Relaxed crystal structures

YBiGeO5 (Pbca), relaxed in r2SCAN:
{"group": "Pbca", "cell": {"a": 5.351, "b": 15.274, "c": 11.066}, "sites": [["Y", "8c", 0.01, 0.0531, 0.141], ["Bi", "8c", 0.0441, 0.7375, 0.1475], ["Ge", "8c", 0.0076, 0.0967, 0.5962], ["O", "8c", 0.0621, 0.1984, 0.6693], ["O", "8c", 0.1415, 0.5216, 0.81], ["O", "8c", 0.1869, 0.6251, 0.0267], ["O", "8c", 0.1982, 0.5631, 0.542], ["O", "8c", 0.2489, 0.1519, 0.2644]]}

Sr2ZnGe2O7 (P-421m), relaxed in r2SCAN:
{"group": "P-42_1m", "cell": {"a": 8.153, "c": 5.33}, "sites": [["Sr", "4e", 0.1651, 0.6651, 0.4932], ["Zn", "2a", 0, 0, 0], ["Ge", "4e", 0.3569, 0.8569, 0.0474], ["O", "2c", 0, 0.5, 0.8199], ["O", "4e", 0.3616, 0.8616, 0.7245], ["O", "8f", 0.082, 0.1787, 0.7931]]}
